Relaxed structures: amorphous SiO2/HfO2 with an oxide layer of 75% Dy and 25% Mg

Each slab has the added oxide between SiO2 below and HfO2 above. Learned potentials melted, quenched and relaxed it. DFT then relaxed only its middle, for up to 12 steps.

A slab (Dy6Hf24Mg2O107Si24), relaxed in r2SCAN:
163
Lattice="10.5 0 0 0 10.5 0 0 0 29" pbc="T T F"
O 8.34 2.939 5.133
O 9.342 5.638 5.372
O 2.795 9.296 5.563
O 4.373 0.968 5.721
O 0.444 3.66 5.731
O 0.24 7.899 5.697
Si 9.357 4.074 5.819
O 2.63 5.498 5.837
O 7.881 7.636 6.093
O 5.598 9.187 6.143
Si 9.432 7.019 6.24
O 2.979 3.093 6.338
O 5.832 3.13 6.261
Si 4.148 9.952 6.268
O 5.072 6.774 6.431
Si 1.552 8.604 6.436
Si 7.42 2.819 6.541
Si 1.805 4.212 6.463
Si 4.413 2.364 6.569
Si 6.339 7.835 6.707
Si 3.541 6.37 6.886
O 8.438 3.956 7.217
O 2.469 7.542 7.3
O 0.802 9.751 7.299
O 7.462 1.465 7.474
O 9.897 6.681 7.78
O 1.189 4.68 7.92
O 3.784 10.035 7.861
O 4.423 2.023 8.158
O 3.766 5.393 8.16
O 6.7 7.83 8.285
Si 0.62 0.262 8.539
O 9.77 1.144 8.525
O 1.883 1.278 8.539
Si 3.447 0.871 8.722
Si 0.252 5.694 8.781
Si 8.202 1.289 8.929
O 5.707 5.831 9.563
Si 6.84 6.932 9.636
Si 4.112 5.784 9.691
O 7.715 10.42 9.678
O 10.084 4.597 9.785
O 0.815 6.839 9.839
O 0.826 9.926 9.898
O 7.758 2.458 9.953
O 8.053 5.962 10.056
O 3.899 0.66 10.248
O 3.647 7.237 10.302
O 9.225 8.418 10.361
O 6.736 8.121 10.726
Si 7.897 9.247 10.776
O 3.769 4.71 10.854
Si 9.095 5.118 10.954
Si 10.398 7.514 11.013
Si 7.358 2.892 11.474
O 6.087 3.846 11.543
Si 0.795 10.171 11.49
Si 3.868 0.101 11.754
Si 4.159 7.596 11.818
O 4.651 9.168 11.848
O 8.599 3.897 11.901
O 9.834 6.249 11.883
O 10.356 0.842 11.955
Si 4.876 4.78 12.095
O 0.562 8.585 12.059
O 2.315 10.244 12.069
O 5.261 6.412 12.225
O 7.97 9.743 12.307
O 7.129 1.65 12.482
O 4.321 1.132 12.844
O 3.167 7.521 13.074
Si 7.328 0.271 13.388
O 4.321 4.259 13.479
Mg 1.918 8.877 13.615
Dy 10.332 1.532 14.046
O 6.177 9.989 14.246
Dy 3.806 2.493 14.378
O 0.964 10.371 14.351
O 8.263 0.805 14.62
O 1.657 2.789 14.633
Dy 4.775 7.997 14.984
O 2.687 8.493 15.476
O 5.017 6.25 16.131
Dy 6.621 0.341 16.292
O 4.748 1.617 16.291
O 10.351 5.035 16.338
Dy 1.372 6.795 16.298
O 0.036 1.675 16.441
Hf 1.161 3.549 16.438
O 2.628 4.944 16.405
Dy 1.418 10.179 16.399
O 0.02 8.555 16.5
O 5.375 9.141 16.817
Hf 4.281 5.398 17.697
O 2.567 2.92 17.93
O 8.261 10.401 17.926
O 8.232 3.247 18.014
O 2.901 7.059 18.022
O 3.116 10.39 18.139
O 0.373 6.722 18.235
O 8.385 6.927 18.188
Hf 4.196 1.781 18.264
O 0.19 3.443 18.323
O 0.324 10.374 18.317
Hf 9.725 1.619 18.39
Hf 9.465 5.186 18.422
Hf 9.714 8.489 18.374
O 5.245 3.706 18.523
Hf 4.433 8.474 18.5
O 5.323 6.66 18.838
O 6.043 1.3 18.938
Hf 7.011 3.258 19.531
Mg 7.064 7.033 19.74
O 5.853 9 19.72
Hf 7.256 10.327 19.747
Hf 1.662 3.425 19.787
Hf 1.736 6.781 19.772
Hf 1.778 10.353 19.771
O 0.656 8.564 19.89
O 0.612 1.624 19.965
O 8.036 5 19.996
O 0.412 5.132 20.047
O 3.023 5.075 20.024
O 8.353 1.654 20.128
O 8.477 8.733 20.143
O 3.212 1.663 20.162
O 3.148 8.623 20.18
O 1.959 3.381 21.828
O 7.21 3.38 21.818
O 1.96 6.88 21.829
O 7.211 6.88 21.818
O 1.959 10.382 21.829
O 7.209 10.382 21.819
O 4.484 3.376 22.024
O 9.737 3.378 22.019
O 4.485 6.875 22.022
O 9.738 6.878 22.017
O 4.484 10.376 22.024
O 9.736 10.376 22.02
Hf 3.371 1.627 22.316
Hf 8.624 1.627 22.304
Hf 3.371 5.126 22.315
Hf 8.623 5.127 22.303
Hf 3.373 8.626 22.314
Hf 8.624 8.626 22.303
Hf 0.706 3.376 23.411
Hf 5.961 3.375 23.405
Hf 0.706 6.876 23.411
Hf 5.96 6.875 23.404
Hf 0.707 10.375 23.411
Hf 5.961 10.375 23.406
O 2.001 1.63 23.788
O 4.814 1.625 23.837
O 7.254 1.629 23.776
O 10.06 1.626 23.831
O 2.001 5.126 23.787
O 4.813 5.126 23.836
O 7.253 5.128 23.774
O 10.059 5.128 23.833
O 2.001 8.629 23.785
O 4.813 8.625 23.836
O 7.253 8.628 23.773
O 10.059 8.625 23.833

A slab (Dy6Hf24Mg2O107Si24), relaxed in r2SCAN:
163
Lattice="10.5 0 0 0 10.5 0 0 0 29" pbc="T T F"
O 6.88 1.986 5.321
O 9.453 3.037 5.311
O 0.9 5.006 5.415
O 8.8 5.603 5.536
O 7.811 8.13 5.556
O 8.746 0.333 5.694
O 3.539 5.602 5.713
O 6.226 5.941 5.815
Si 8.409 1.913 5.897
Si 9.922 4.499 5.931
O 1.839 7.519 5.925
O 4.389 0.881 5.974
O 4.967 3.49 6.02
Si 5.539 1.998 6.244
Si 2.026 5.938 6.178
Si 7.684 6.596 6.158
O 10.185 8.838 6.244
O 2.057 10.131 6.226
Si 4.941 5.082 6.331
Si 8.664 9.329 6.305
Si 1.22 8.806 6.668
Si 3.386 0.126 7.015
O 8.416 2.32 7.468
O 10.035 4.465 7.56
O 3.985 9.291 7.701
O 5.978 1.661 7.79
O 1.813 5.718 7.779
O 7.998 6.759 7.772
O 8.048 9.364 7.825
O 4.933 5.23 7.935
O 3.024 1.074 8.259
O 1.264 8.725 8.29
O 1.68 3.224 8.357
Si 0.859 4.606 8.474
O 5.887 7.891 8.483
Si 7.259 2.281 8.584
Si 7.469 8.053 8.624
Si 4.512 8.521 9.002
O 6.703 3.72 9.142
Si 2.742 2.341 9.177
Si 5.21 4.337 9.256
O 4.08 3.189 9.475
O 3.574 7.319 9.518
O 7.77 1.418 9.82
Si 1.071 8.86 9.866
O 0.463 4.98 9.961
O 7.793 8.281 10.211
O 0.202 10.23 10.242
O 4.875 9.475 10.281
O 5.062 5.343 10.528
O 2.118 1.748 10.556
O 0.599 7.513 10.6
O 2.378 9.511 10.649
Si 3.91 6.428 10.839
Si 1.482 0.366 11.066
Si 0.926 5.999 11.136
O 2.538 5.794 11.329
Si 8.256 1.513 11.385
O 9.626 2.377 11.53
Si 7.772 9.019 11.666
Si 4.792 9.034 11.834
O 8.525 10.419 11.775
O 4.464 7.446 11.995
O 7.047 2.076 12.276
O 0.196 5.548 12.448
O 6.293 9.293 12.377
O 1.425 0.312 12.691
O 8.349 7.928 12.724
Hf 10.415 3.569 12.976
O 3.937 9.852 12.951
O 1.754 3.188 13.131
Si 2.58 10.38 13.737
O 8.736 4.739 13.839
Mg 3.4 3.144 14.072
Dy 7.092 3.161 14.077
O 5.091 4.185 14.174
O 9.294 2.189 14.251
Si 8.164 7.876 14.316
O 3.282 1.097 14.578
O 1.98 9.229 14.732
O 9.684 7.552 14.909
Dy 5.566 10.308 15.035
O 7.296 6.711 15.063
O 7.749 9.252 15.072
O 0.387 4.209 15.335
Dy 5.06 6.034 15.251
O 6.671 1.519 15.435
Hf 9.379 5.565 15.468
O 4.808 8.214 15.552
Dy 10.227 9.585 15.664
O 0.712 1.018 15.807
Hf 9.895 2.551 16.023
O 3.046 3.25 16.061
O 8.297 4.074 16.353
O 3.062 6.308 16.392
Hf 2.974 8.42 16.48
Hf 2.517 1.422 16.65
O 3.792 10.302 16.697
Hf 2.002 4.654 17.116
O 0.375 5.911 17.231
Dy 7.097 8.122 17.245
O 5.844 6.08 17.306
O 1.201 9.368 17.306
Mg 7.04 1.383 17.376
O 6.183 10.101 17.359
O 0.977 2.856 17.56
O 6.019 3.042 17.645
O 9.052 9.358 17.619
O 8.953 1.86 17.761
O 8.399 6.47 17.854
Hf 7.183 4.673 17.999
O 3.5 8.354 18.43
O 3.416 1.402 18.543
O 3.382 4.465 18.585
Hf 4.788 9.997 18.785
Hf 10.498 9.655 18.881
Hf 9.994 6.092 19.028
Dy 4.44 6.433 18.996
Hf 10.154 2.795 19.122
Hf 4.663 2.889 19.09
O 8.762 4.335 19.211
O 5.952 8.227 19.349
O 0.544 0.993 19.55
O 5.862 1.121 19.549
O 0.77 4.554 19.53
O 0.472 7.867 19.546
O 5.896 4.633 19.615
O 4.714 2.797 21.19
O 9.963 2.793 21.181
O 4.714 6.298 21.189
O 9.962 6.296 21.182
O 4.715 9.8 21.189
O 9.964 9.797 21.186
O 1.994 2.799 21.377
O 7.243 2.8 21.383
O 1.994 6.297 21.381
O 7.243 6.301 21.389
O 1.995 9.796 21.38
O 7.245 9.802 21.384
Hf 0.88 1.047 21.663
Hf 6.129 1.05 21.673
Hf 0.881 4.546 21.664
Hf 6.131 4.55 21.674
Hf 0.881 8.047 21.665
Hf 6.132 8.051 21.672
Hf 3.465 2.797 22.772
Hf 8.719 2.797 22.77
Hf 3.468 6.296 22.773
Hf 8.721 6.297 22.773
Hf 3.467 9.797 22.772
Hf 8.719 9.799 22.772
O 4.765 1.047 23.149
O 10.017 1.048 23.142
O 4.766 4.549 23.148
O 10.017 4.545 23.139
O 4.765 8.047 23.145
O 10.017 8.043 23.141
O 2.322 1.05 23.188
O 7.574 1.051 23.197
O 2.322 4.547 23.194
O 7.576 4.548 23.2
O 2.323 8.048 23.195
O 7.575 8.053 23.199

A slab (Dy6Hf24Mg2O107Si24), relaxed in r2SCAN:
163
Lattice="10.5 0 0 0 10.5 0 0 0 29" pbc="T T F"
O 8.882 0.385 5.104
O 0.942 1.291 5.197
O 3.593 0.827 5.331
O 0.524 9.231 5.326
O 6.196 0.616 5.416
O 0.556 6.672 5.558
Si 10.387 0.167 5.684
O 2.601 3.229 5.839
Si 7.65 1.052 5.949
Si 2.325 1.642 5.94
O 7.774 2.646 5.897
O 9.667 4.363 6.055
O 2.803 8.039 6.063
O 5.389 7.23 6.246
Si 1.197 8.036 6.179
Si 4.857 0.524 6.314
O 7.023 5.058 6.319
Si 0.125 5.529 6.624
Si 8.195 3.984 6.676
O 4.294 5.002 6.651
Si 5.708 5.776 6.907
Si 4.173 8.086 6.923
O 4.696 9.592 7.016
Si 2.924 4.26 7.054
O 10.269 0.291 7.294
O 1.544 5.079 7.284
O 7.701 0.554 7.501
O 2.305 1.253 7.543
O 4.858 1.587 7.572
O 9.619 6.216 7.718
O 0.794 8.129 7.776
O 8.791 8.791 8.198
Si 8.999 10.402 8.204
O 8.339 3.732 8.272
Si 3.509 1.893 8.45
O 3.883 7.493 8.417
O 3.242 3.494 8.459
O 5.988 5.991 8.495
Si 9.894 7.629 8.455
Si 5.051 6.922 9.421
O 9.331 0.34 9.718
Si 8.363 3.582 9.908
O 10.248 7.181 9.941
O 3.349 1.56 9.998
Dy 0.767 5.313 10.18
O 6.047 7.899 10.196
O 9.912 3.741 10.275
O 7.714 2.171 10.42
O 4.156 6.016 10.398
O 4.714 10.038 10.383
O 7.431 4.663 10.757
Si 8.335 0.764 10.936
O 7.27 10.07 11.13
Si 4.004 0.718 11.222
Si 5.874 9.207 11.166
O 2.491 4.374 11.51
Si 3.819 5.243 11.741
O 5.053 1.5 12.137
O 2.802 0.22 12.245
O 0.177 5.597 12.221
O 9.173 0.955 12.34
O 5.143 4.423 12.278
Si 6.81 4.695 12.252
O 5.353 8.872 12.6
O 0.485 8.358 12.71
O 6.95 6.197 12.88
O 3.438 6.35 12.875
Si 0.12 6.911 13.132
O 7.282 3.512 13.248
Mg 10.274 10.033 13.151
Dy 1.419 4.028 13.511
Si 2.694 0.754 13.782
O 2.757 2.373 13.786
Dy 5.209 2.569 13.921
O 9.205 6.898 13.986
Si 7.549 6.937 14.195
Dy 8.76 2.08 14.279
O 1.236 6.249 14.309
O 1.306 0.158 14.384
Si 2.906 6.382 14.395
Mg 4.948 9.018 14.403
O 10.176 3.736 14.727
O 6.927 8.332 14.683
O 3.965 0.38 14.77
O 3.283 4.929 15.041
O 3.39 7.765 15.032
O 9.3 10.273 15.011
O 6.886 1.696 15.222
O 7.526 5.871 15.434
Dy 9.847 5.683 15.902
O 0.187 7.794 16.092
Hf 0.422 9.625 16.052
O 4.802 2.729 16.186
Dy 7.336 9.8 16.446
O 5.044 9.357 16.555
Hf 4.016 0.904 16.99
O 5.038 6.441 16.985
Hf 3.89 4.414 17.112
Hf 3.724 7.926 17.077
O 2.356 9.753 17.126
O 8.413 1.167 17.16
Hf 6.823 2.521 17.202
O 8.348 4.336 17.18
O 2.625 2.645 17.318
O 2.459 6.13 17.305
O 7.958 7.804 17.295
Hf 6.931 5.942 17.395
O 5.811 0.945 17.804
O 5.818 4.249 17.851
O 10.247 9.764 17.988
O 10.211 6.04 18.178
O 10.362 2.654 18.335
Hf 9.299 0.949 18.94
Hf 9.231 7.947 18.873
O 3.359 0.804 19.027
Hf 9.361 4.29 18.985
O 3.328 4.431 19.097
O 3.365 8.024 19.069
Hf 1.792 2.639 19.153
O 7.838 2.651 19.241
Hf 1.714 6.146 19.16
Hf 1.821 9.7 19.177
O 7.819 6.114 19.261
O 8.028 9.669 19.305
O 0.762 7.959 19.518
O 0.819 0.85 19.699
O 0.844 4.413 19.742
O 5.291 6.173 20.421
O 5.311 9.646 20.449
O 5.287 2.657 20.452
O 8.731 0.965 20.939
O 8.731 4.392 20.922
O 8.758 7.835 20.89
Hf 4.353 0.903 20.967
O 2.829 2.628 20.993
Hf 4.344 4.407 20.97
O 2.808 6.212 20.987
Hf 4.343 7.913 21.002
O 2.821 9.648 21.01
Hf 7.24 2.658 21.274
Hf 7.239 6.161 21.274
Hf 7.239 9.659 21.277
O 6.349 0.909 21.899
O 0.325 2.649 21.93
O 6.351 4.409 21.892
O 0.324 6.154 21.933
O 6.349 7.909 21.901
O 0.323 9.653 21.942
Hf 9.761 0.907 22.647
Hf 9.763 4.407 22.634
Hf 9.761 7.907 22.642
O 3.402 0.905 22.82
O 3.404 4.409 22.819
O 3.406 7.907 22.83
Hf 2.075 2.654 22.867
Hf 2.076 6.155 22.869
Hf 2.076 9.653 22.872
O 8.547 2.656 22.993
O 8.545 6.151 22.989
O 8.545 9.653 23
O 1.036 0.907 23.716
O 1.036 4.402 23.707
O 1.035 7.901 23.714

A slab (Dy6Hf24Mg2O107Si24), relaxed in r2SCAN:
163
Lattice="10.5 0 0 0 10.5 0 0 0 29" pbc="T T F"
O 8.595 2.858 5.283
O 10.207 0.818 5.547
O 0.786 3.398 5.459
O 5.875 2.416 5.604
O 2.65 5.409 5.622
O 3.262 2.797 5.758
O 3.583 8.041 5.831
O 1.741 9.798 5.823
Si 10.053 2.413 5.885
O 4.184 0.282 6.043
Si 7.246 3.088 6.184
Si 2.167 3.931 6.163
O 9.866 8.601 6.242
Si 4.482 1.883 6.288
O 5.073 6.066 6.395
Si 3.532 6.531 6.435
O 7.477 7.368 6.433
Si 3.209 9.513 6.419
Si 0.245 10.005 6.357
O 7.181 4.684 6.467
Si 6.567 6.095 6.97
Si 8.673 8.107 7.265
O 10.048 2.59 7.495
O 7.49 2.323 7.593
O 2.063 4.099 7.797
O 4.572 2.184 7.878
O 0.291 10.341 7.948
O 2.935 6.519 7.956
O 3.147 9.309 8.021
O 8.343 9.506 8.06
Si 8.811 2.454 8.515
O 8.938 7.068 8.535
O 6.499 6.269 8.591
Si 2.335 5.307 8.868
Si 9.527 10.202 8.957
O 9.05 1.172 9.438
Si 4.793 1.667 9.394
O 8.707 3.779 9.394
O 4.655 0.083 9.565
Si 7.677 6.811 9.56
Si 3.428 9.543 9.581
O 1.037 5.508 9.825
O 6.258 1.932 10.034
O 3.523 5.066 9.999
O 3.634 2.35 10.269
O 3.974 8.233 10.34
O 7.285 8.198 10.289
O 9.664 9.356 10.306
O 2.17 10.116 10.478
O 8.081 5.807 10.755
Si 8.48 4.225 10.914
Si 8.292 9.101 11.187
O 1.532 3.43 11.401
Si 0.88 4.922 11.365
Si 4.289 5.145 11.436
O 7.677 0.085 11.522
Si 6.945 1.54 11.452
O 5.835 4.871 11.496
Si 2.91 2.65 11.671
O 7.849 2.923 11.708
O 9.851 4.505 11.697
Si 4.236 8.128 11.952
Si 2.043 10.256 12.121
O 3.891 6.535 12.244
O 3.776 3.835 12.425
O 2.702 1.241 12.465
O 1.086 6.055 12.488
O 8.797 8.305 12.476
O 5.532 8.754 12.552
O 5.967 1.55 12.737
O 2.914 8.935 12.663
Mg 9.407 6.412 12.805
O 0.621 10.114 12.841
Dy 6.176 3.724 13.383
O 8.056 5.115 13.529
Mg 6.092 10.194 13.704
Hf 9.682 9.436 14.124
Dy 2.062 7.284 14.235
O 10.205 7.483 14.481
O 7.846 9.937 14.565
Si 8.584 4.338 14.857
O 7.717 2.992 14.997
O 10.189 4.311 15.047
O 4.17 6.941 15.049
O 5.006 3.807 15.191
O 4.967 10.274 15.315
O 1.846 1.386 15.696
O 2.441 9.005 15.711
O 10.123 10.09 15.938
Dy 3.975 1.713 15.953
O 8.147 5.298 16.14
O 1.528 6.285 16.152
Hf 4.033 5.217 16.285
Hf 9.837 6.423 16.264
Hf 4.345 8.555 16.269
Dy 0.838 3.142 16.62
O 2.856 3.691 16.643
Dy 7.939 10.063 16.834
Hf 1.412 10.352 16.979
Dy 6.971 3.312 17.212
O 9.188 7.949 17.259
O 6.11 8.658 17.437
O 5.472 1.761 17.59
O 5.376 4.905 17.647
O 3.641 7.115 17.607
O 8.34 1.554 17.747
O 10.488 5.272 17.831
O 3.254 0.42 17.901
O 0.526 1.444 17.978
Hf 1.751 6.637 18.227
O 1.09 8.595 18.183
O 7.838 4.029 18.989
O 2.71 5.117 19.065
O 8.155 9.668 19.058
Hf 4.557 1.207 19.251
Hf 9.803 8.468 19.338
Hf 9.579 1.501 19.359
Hf 6.606 8.342 19.35
Hf 4.57 5.023 19.506
Hf 9.272 5.121 19.543
O 8.219 7.007 19.552
O 5.101 3.122 19.908
O 10.352 3.283 19.918
O 0.356 6.731 19.916
O 5.561 10.156 19.893
O 5.486 6.75 19.962
O 0.021 10.288 19.981
O 4.153 1.475 21.594
O 9.404 1.481 21.588
O 4.15 4.979 21.592
O 9.398 4.981 21.589
O 4.152 8.479 21.595
O 9.401 8.473 21.591
O 1.429 1.474 21.79
O 6.681 1.475 21.781
O 1.427 4.976 21.794
O 6.677 4.975 21.782
O 1.429 8.469 21.793
O 6.679 8.476 21.783
Hf 0.315 3.225 22.076
Hf 5.563 3.225 22.073
Hf 0.313 6.722 22.081
Hf 5.563 6.725 22.072
Hf 0.316 10.223 22.075
Hf 5.562 10.226 22.076
Hf 2.9 1.473 23.179
Hf 8.15 1.475 23.171
Hf 2.901 4.973 23.18
Hf 8.147 4.974 23.173
Hf 2.9 8.472 23.182
Hf 8.148 8.474 23.174
O 4.193 3.224 23.545
O 9.441 3.227 23.544
O 4.196 6.725 23.548
O 9.442 10.228 23.542
O 1.752 3.224 23.606
O 7 3.225 23.599
O 1.754 6.722 23.612
O 7.001 6.725 23.597
O 9.442 6.724 23.553
O 1.752 10.221 23.605
O 4.194 10.227 23.551
O 7.001 10.226 23.599

A slab (Dy6Hf24Mg2O107Si24), relaxed in r2SCAN:
163
Lattice="10.5 0 0 0 10.5 0 0 0 29" pbc="T T F"
O 2.804 2.815 5.47
O 8.186 3.61 5.451
O 5.684 2.677 5.617
O 4.209 0.537 5.681
O 9.304 6.249 5.708
O 7.726 0.898 5.835
O 0.268 4.088 5.791
O 0.856 7.983 5.893
Si 4.201 2.12 6.043
Si 7.235 2.443 6.126
Si 9.264 4.665 6.125
O 8.827 8.846 6.134
O 6.186 9.282 6.114
O 3.549 8.567 6.201
Si 1.425 3.113 6.362
Si 9.853 7.605 6.444
Si 4.667 9.713 6.502
Si 7.643 9.903 6.527
O 0.707 1.694 6.755
Si 2.077 8.446 6.876
O 1.689 9.894 7.481
O 4.124 2.274 7.649
O 7.365 2.613 7.748
O 1.978 3.761 7.747
O 8.797 4.752 7.679
Si 0.971 0.713 8.038
O 2.145 7.383 8.109
O 10.065 7.369 8.07
O 4.688 10.034 8.09
O 7.71 10.076 8.137
Si 2.926 2.761 8.616
Si 7.881 3.848 8.666
O 10.11 0.345 8.801
O 1.993 1.491 9.046
O 6.407 4.51 8.992
Si 0.854 7.152 9.073
O 6.369 8.24 9.399
Si 8.746 10.21 9.36
Si 5.096 9.332 9.576
O 3.755 3.611 9.721
O 0.426 5.744 9.823
O 8.894 8.726 9.932
O 8.803 3.79 10.005
Si 5.279 4.068 10.073
O 8.291 6.298 10.24
O 0.937 8.271 10.229
Si 7.633 7.789 10.299
O 4.026 8.52 10.402
O 5.579 0.159 10.455
Si 9.536 5.264 10.555
O 8.327 0.53 10.724
O 6.029 2.776 10.783
O 5.139 5.358 11.041
Si 5.498 1.381 11.511
O 2.216 10.176 11.494
Si 1.112 8.994 11.642
O 7.238 8.141 11.842
O 3.937 1.586 11.992
O 9.682 4.828 12.072
Si 8.972 0.327 12.219
Mg 3.744 8.053 12.227
O 10.304 9.817 12.166
Dy 8.058 3.387 12.413
Si 5.47 5.442 12.632
Si 3.062 0.399 12.656
O 9.501 1.769 12.7
O 1.694 7.941 12.748
O 6.463 1.273 12.805
O 7.08 5.797 12.885
O 5.517 3.926 13.141
Si 7.681 7.316 13.19
O 4.545 6.594 13.281
O 4.136 9.832 13.343
O 9.242 7.269 13.435
O 8.4 10.224 13.645
O 2.054 0.74 13.899
Dy 0.475 6.889 14.408
O 6.842 7.969 14.389
Dy 6.299 10.124 14.41
Dy 10.435 0.253 14.567
O 8.148 3.497 14.68
Dy 5.91 3.308 15.122
Mg 5.272 7.05 15.145
O 10.363 4.935 15.494
O 0.406 8.788 15.452
O 5.07 1.311 15.598
O 10.275 2.154 15.602
Si 9.465 3.577 15.614
Dy 3.318 10.419 15.606
O 5.318 5.226 15.727
O 4.829 8.865 15.77
O 1.536 0.232 17.064
O 1.359 6.879 17.206
O 6.575 3.336 17.333
O 9.173 3.606 17.264
O 6.643 10.414 17.338
O 9.465 10.456 17.345
O 6.564 7.01 17.422
O 9.359 6.993 17.424
O 4.096 3.378 17.481
O 1.244 3.484 17.514
O 4.09 6.944 17.495
Hf 0.106 8.643 17.513
Hf 0.21 1.716 17.713
Hf 5.352 5.228 17.731
Hf 0.177 5.277 17.732
O 4.092 10.465 17.654
Hf 5.386 1.643 17.819
Hf 5.391 8.688 17.805
Hf 7.929 3.451 18.947
Hf 2.712 6.971 18.915
Hf 7.979 6.984 18.923
O 1.573 8.764 18.93
Hf 8.04 10.426 18.887
Hf 2.726 3.48 18.956
Hf 2.668 10.485 19.031
O 6.865 5.181 19.141
O 1.574 1.677 19.235
O 6.867 1.669 19.219
O 1.593 5.274 19.201
O 6.879 8.738 19.241
O 9.386 1.775 19.301
O 9.391 8.733 19.335
O 4.108 1.719 19.444
O 4.084 5.191 19.4
O 9.384 5.172 19.357
O 4.085 8.687 19.434
O 2.965 3.457 21.063
O 8.216 3.465 21.066
O 2.971 6.963 21.062
O 8.219 6.962 21.067
O 2.969 10.469 21.066
O 8.22 10.462 21.067
O 0.244 3.463 21.262
O 5.494 3.46 21.26
O 0.246 6.961 21.256
O 5.496 6.963 21.263
O 0.246 10.462 21.264
O 5.498 10.463 21.257
Hf 4.379 1.711 21.55
Hf 4.383 5.211 21.546
Hf 4.384 8.713 21.548
Hf 9.632 1.712 21.55
Hf 9.63 5.212 21.55
Hf 9.632 8.711 21.55
Hf 1.717 3.461 22.649
Hf 6.965 3.461 22.65
Hf 1.718 6.96 22.645
Hf 6.967 10.462 22.65
Hf 6.969 6.961 22.653
Hf 1.718 10.462 22.651
O 3.011 1.713 23.026
O 8.259 1.714 23.021
O 3.012 5.211 23.016
O 8.261 5.213 23.025
O 3.012 8.713 23.017
O 8.262 8.712 23.023
O 0.569 1.712 23.077
O 5.818 1.711 23.076
O 0.571 5.214 23.075
O 5.82 5.211 23.075
O 0.571 8.709 23.076
O 5.821 8.715 23.078

A slab (Dy6Hf24Mg2O107Si24), relaxed in r2SCAN:
163
Lattice="10.5 0 0 0 10.5 0 0 0 29" pbc="T T F"
O 7.322 1.73 5.362
O 6.641 9.567 5.442
O 9.236 10.458 5.471
O 7.495 7.1 5.628
O 0.609 8.67 5.587
O 7.77 4.581 5.68
O 1.306 0.767 5.83
Si 7.697 0.242 5.914
O 10.034 6.24 5.893
O 4.83 7.526 6.029
O 2.22 6.694 6.087
Si 0.179 10.134 6.125
Si 6.352 8.117 6.174
O 3.028 2.708 6.301
Si 7.357 3.101 6.268
Si 8.454 5.959 6.27
O 4.219 4.967 6.39
Si 0.727 7.261 6.388
Si 3.73 6.478 6.654
O 5.844 3.1 6.886
Si 1.938 1.7 7.003
Si 4.263 3.494 7.057
O 8.655 2.882 7.197
O 7.672 0.173 7.548
O 0.671 2.4 7.803
O 6.643 8.289 7.757
O 0.143 10.117 7.755
O 8.443 6.073 7.903
O 0.541 7.594 7.988
O 2.887 0.908 8.089
O 3.634 6.554 8.252
Si 9.725 2.888 8.384
O 3.903 3.24 8.649
Si 7.491 9.409 8.557
Si 0.024 8.908 8.836
O 10.012 4.357 9.019
O 8.905 8.828 9.08
Si 3.35 1.855 9.33
Si 8.675 5.282 9.277
O 7.562 4.131 9.608
O 9.177 2.034 9.652
Si 3.276 6.651 9.821
O 6.527 9.76 9.812
O 6.585 1.766 10.148
O 1.964 5.793 10.082
O 4.302 0.903 10.201
O 0.74 9.218 10.213
Si 7.843 2.682 10.333
O 3.091 8.18 10.33
O 2.222 2.335 10.385
Si 5.802 0.438 10.642
O 8.85 6.205 10.575
O 4.494 6.068 10.757
Dy 1.406 4.201 11.207
Si 1.967 8.914 11.246
O 8.114 2.88 11.918
O 5.734 4.095 11.915
O 2.544 10.16 12.013
Mg 2.646 1.492 12.077
Si 4.576 5.241 12.131
O 5.715 0.127 12.198
Si 9.049 6.114 12.193
O 1.34 7.912 12.398
O 3.246 4.363 12.514
O 10.37 5.198 12.47
Si 7.067 3.768 12.777
O 7.837 5.198 12.96
O 8.807 7.458 12.974
O 1.171 2.554 13.186
O 5.009 6.086 13.479
Si 1.629 7.914 13.979
O 3.355 1.574 14.063
O 6.519 3.108 14.125
Dy 4.821 10.271 14.052
Dy 7.182 6.944 14.38
O 2.949 8.81 14.393
Dy 0.305 4.448 14.491
O 2.07 6.417 14.488
Si 1.794 1.892 14.557
Dy 4.382 3.648 14.764
O 0.427 8.434 14.983
O 6.73 0.339 15.1
O 5.601 8.381 15.107
O 9.073 3.192 15.237
Hf 3.954 7.095 15.293
O 0.996 0.825 15.415
O 9.717 6.073 15.514
O 1.879 3.221 15.586
Hf 7.383 2.119 15.894
Si 9.84 7.635 15.948
O 8.348 8.264 15.863
O 6.969 5.492 15.96
O 4.351 5.346 16.062
O 5.362 2.388 16.231
Mg 8.653 4.691 16.466
Hf 6.813 9.56 16.722
O 3.192 7.891 16.909
Dy 1.679 9.59 16.952
O 7.989 0.715 17.306
O 2.684 1.065 17.331
Hf 0.866 2.252 17.363
O 0.025 7.812 17.402
O 5.198 10.351 17.462
Hf 5.876 5.063 17.621
O 7.381 3.499 17.66
O 10.013 3.846 17.68
O 5.62 7.184 17.789
O 0.119 0.462 17.945
Hf 4.431 1.623 17.959
O 4.287 3.794 17.974
O 7.612 9.085 18.644
O 1.75 2.991 18.87
Hf 3.667 7.46 18.855
O 7.416 5.662 18.996
O 2.068 8.67 19.032
Hf 9.038 0.169 19.085
O 2.198 5.993 19.167
Hf 8.8 4.022 19.263
Hf 0.58 7.331 19.356
Hf 6.67 7.545 19.475
Hf 3.166 4.101 19.573
O 4.707 5.714 19.744
O 9.226 2.089 19.775
O 9.947 5.631 19.829
O 4.95 8.666 19.818
O 4.343 2.21 19.857
O 9.937 9.016 19.86
O 0.926 0.355 21.477
O 6.175 0.355 21.466
O 0.924 3.853 21.474
O 6.173 3.858 21.467
O 0.926 7.359 21.472
O 6.174 7.354 21.465
O 3.647 0.359 21.659
O 8.9 0.356 21.667
O 3.643 3.856 21.658
O 8.898 3.857 21.666
O 3.648 7.356 21.666
O 8.896 7.359 21.661
Hf 4.763 2.108 21.946
Hf 4.761 5.605 21.948
Hf 4.764 9.108 21.946
Hf 10.015 2.107 21.958
Hf 10.011 5.609 21.952
Hf 10.016 9.106 21.957
Hf 2.182 0.355 23.058
Hf 7.427 0.355 23.053
Hf 2.177 3.854 23.056
Hf 7.424 3.856 23.053
Hf 2.177 7.356 23.057
Hf 7.424 7.356 23.051
O 0.883 2.107 23.434
O 6.131 2.109 23.42
O 0.879 5.61 23.425
O 6.127 5.607 23.423
O 0.885 9.105 23.432
O 6.132 9.107 23.421
O 3.327 2.106 23.475
O 8.572 2.106 23.479
O 3.322 5.602 23.477
O 8.57 5.609 23.476
O 3.328 9.109 23.476
O 8.573 9.104 23.48
